Relaxed structures from a DFT study of O at the Σ27 (115)[1-10] symmetric tilt grain boundary in fcc Cu

They can include metastable forms and reference structures, such as a clean host or a free molecule. Learned potentials proposed many of the starting structures, and made any amorphous part.

A bicrystal and its third vector (Cu216O), relaxed in r2SCAN:
217
Lattice="7.5851 0 0 0 13.1378 0.0075 -0.0001 0.0143 25.0905" pbc="T T T"
Cu 2.522 7.602 0.28
Cu 5.05 7.603 0.277
Cu 7.578 7.602 0.28
Cu 1.257 2.969 0.72
Cu 3.786 2.966 0.72
Cu 6.314 2.966 0.72
Cu 1.257 5.539 1.023
Cu 3.786 5.538 1.019
Cu 6.314 5.537 1.019
Cu 2.521 10.681 0.966
Cu 5.05 10.684 0.963
Cu 7.578 10.681 0.966
Cu 1.258 12.77 1.393
Cu 3.785 12.771 1.39
Cu 6.316 12.771 1.39
Cu 1.257 8.693 2.075
Cu 3.785 8.697 2.071
Cu 6.314 8.697 2.071
Cu 2.521 1.587 2.278
Cu 5.05 1.587 2.281
Cu 7.579 1.587 2.278
Cu 2.522 4.098 2.639
Cu 5.049 4.099 2.637
Cu 7.577 4.098 2.639
Cu 2.523 6.674 3.046
Cu 5.049 6.677 3.043
Cu 7.576 6.674 3.046
Cu 1.256 10.957 3.09
Cu 3.787 10.958 3.091
Cu 6.311 10.958 3.091
Cu 1.256 0.119 3.811
Cu 3.784 0.121 3.809
Cu 6.314 0.121 3.809
Cu 1.256 2.536 4.229
Cu 3.785 2.538 4.229
Cu 6.312 2.538 4.229
Cu 2.522 9.142 4.214
Cu 5.049 9.138 4.21
Cu 7.575 9.142 4.214
Cu 1.256 4.975 4.621
Cu 3.787 4.975 4.622
Cu 6.31 4.975 4.622
Cu 2.522 11.607 5.157
Cu 5.048 11.612 5.165
Cu 7.575 11.606 5.157
Cu 1.255 7.335 5.281
Cu 3.784 7.339 5.284
Cu 6.312 7.339 5.284
Cu 2.521 0.889 5.804
Cu 5.048 0.887 5.804
Cu 7.575 0.889 5.804
Cu 2.521 3.282 6.234
Cu 5.048 3.273 6.244
Cu 7.575 3.282 6.234
Cu 1.255 9.859 6.29
Cu 3.787 9.862 6.294
Cu 6.308 9.862 6.294
Cu 2.522 5.663 6.694
Cu 5.047 5.668 6.695
Cu 7.573 5.663 6.694
Cu 1.255 12.34 7.221
Cu 3.788 12.345 7.241
Cu 6.307 12.345 7.241
Cu 2.52 8.085 7.371
Cu 5.047 8.092 7.38
Cu 7.574 8.085 7.371
Cu 1.255 1.598 7.853
Cu 3.786 1.589 7.867
Cu 6.308 1.589 7.867
Cu 3.785 4.021 8.25
Cu 6.308 4.021 8.25
Cu 1.254 4.014 8.25
Cu 2.518 10.547 8.385
Cu 7.576 10.546 8.385
Cu 5.047 10.565 8.397
Cu 1.254 6.42 8.693
Cu 3.784 6.437 8.704
Cu 6.31 6.437 8.704
Cu 2.606 13.043 9.345
Cu 7.487 13.043 9.344
Cu 1.254 8.672 9.475
Cu 3.78 8.714 9.485
Cu 6.314 8.714 9.485
Cu 5.047 12.997 9.548
Cu 2.521 2.481 9.858
Cu 5.046 2.452 9.853
Cu 7.571 2.481 9.858
Cu 5.046 4.949 10.205
Cu 2.524 4.964 10.199
Cu 7.568 4.964 10.199
Cu 1.254 10.762 10.609
Cu 3.798 10.936 10.57
Cu 6.295 10.935 10.57
O 1.253 12.725 10.793
Cu 1.253 6.836 11.167
Cu 3.79 6.853 11.161
Cu 6.301 6.853 11.161
Cu 3.805 1.121 11.559
Cu 6.287 1.122 11.559
Cu 5.046 8.922 11.641
Cu 1.254 1.321 11.728
Cu 2.526 8.888 11.656
Cu 7.566 8.888 11.656
Cu 3.777 3.613 11.778
Cu 6.315 3.613 11.778
Cu 1.253 3.696 11.805
Cu 5.046 12.194 12.286
Cu 2.55 12.162 12.359
Cu 7.542 12.162 12.359
Cu 5.046 5.519 12.849
Cu 2.528 5.55 12.864
Cu 7.563 5.55 12.864
Cu 1.253 10.173 13.287
Cu 3.783 10.196 13.273
Cu 6.308 10.196 13.273
Cu 2.519 2.583 13.575
Cu 5.046 2.57 13.562
Cu 7.573 2.583 13.575
Cu 1.254 7.605 13.606
Cu 3.787 7.607 13.599
Cu 6.305 7.608 13.599
Cu 1.253 0.448 14.014
Cu 3.781 0.454 13.96
Cu 6.311 0.453 13.96
Cu 1.254 4.539 14.702
Cu 3.783 4.53 14.703
Cu 6.31 4.53 14.703
Cu 2.519 11.598 14.837
Cu 5.046 11.606 14.833
Cu 7.573 11.598 14.837
Cu 2.521 9.083 15.208
Cu 5.047 9.097 15.199
Cu 7.573 9.083 15.208
Cu 2.521 6.54 15.648
Cu 5.047 6.538 15.646
Cu 7.573 6.54 15.648
Cu 1.254 2.244 15.696
Cu 3.785 2.237 15.685
Cu 6.309 2.237 15.685
Cu 1.254 13.06 16.396
Cu 3.785 13.067 16.379
Cu 6.308 13.067 16.379
Cu 2.521 4.045 16.819
Cu 5.047 4.044 16.822
Cu 7.573 4.045 16.819
Cu 1.254 10.653 16.798
Cu 3.782 10.659 16.799
Cu 6.312 10.659 16.799
Cu 1.255 8.23 17.206
Cu 3.786 8.235 17.203
Cu 6.309 8.235 17.203
Cu 2.522 1.562 17.754
Cu 5.047 1.564 17.755
Cu 7.573 1.562 17.754
Cu 1.255 5.865 17.851
Cu 3.783 5.867 17.852
Cu 6.313 5.867 17.852
Cu 2.522 12.293 18.391
Cu 5.047 12.297 18.393
Cu 7.573 12.293 18.391
Cu 2.519 9.914 18.822
Cu 5.048 9.917 18.819
Cu 7.577 9.914 18.822
Cu 1.255 3.312 18.874
Cu 3.784 3.313 18.878
Cu 6.312 3.313 18.878
Cu 2.521 7.528 19.27
Cu 5.049 7.531 19.269
Cu 7.576 7.528 19.27
Cu 1.255 0.817 19.837
Cu 3.783 0.818 19.842
Cu 6.313 0.818 19.842
Cu 2.519 5.101 19.924
Cu 5.049 5.102 19.923
Cu 7.579 5.101 19.924
Cu 1.256 11.601 20.462
Cu 3.784 11.602 20.465
Cu 6.313 11.602 20.465
Cu 1.256 9.166 20.836
Cu 3.786 9.166 20.832
Cu 6.312 9.166 20.833
Cu 2.519 2.609 20.943
Cu 5.049 2.608 20.944
Cu 7.578 2.609 20.943
Cu 1.257 6.749 21.264
Cu 3.785 6.748 21.264
Cu 6.313 6.748 21.264
Cu 1.256 4.457 22.01
Cu 3.785 4.456 22.007
Cu 6.313 4.456 22.007
Cu 2.519 0.166 22.085
Cu 5.049 0.166 22.085
Cu 7.58 0.166 22.085
Cu 2.52 10.716 22.433
Cu 5.049 10.716 22.433
Cu 7.578 10.716 22.433
Cu 2.523 8.212 22.783
Cu 5.05 8.213 22.782
Cu 7.577 8.212 22.783
Cu 1.257 2.209 23.083
Cu 3.785 2.207 23.082
Cu 6.314 2.207 23.082
Cu 1.257 6.284 23.698
Cu 3.787 6.283 23.697
Cu 6.313 6.283 23.697
Cu 2.522 4.21 24.148
Cu 5.05 4.209 24.146
Cu 7.577 4.21 24.148
Cu 1.257 12.109 24.082
Cu 3.785 12.111 24.078
Cu 6.314 12.111 24.078
Cu 1.257 9.571 24.346
Cu 3.786 9.573 24.344
Cu 6.314 9.573 24.344
Cu 2.52 1.026 24.819
Cu 5.05 1.026 24.82
Cu 7.58 1.026 24.819
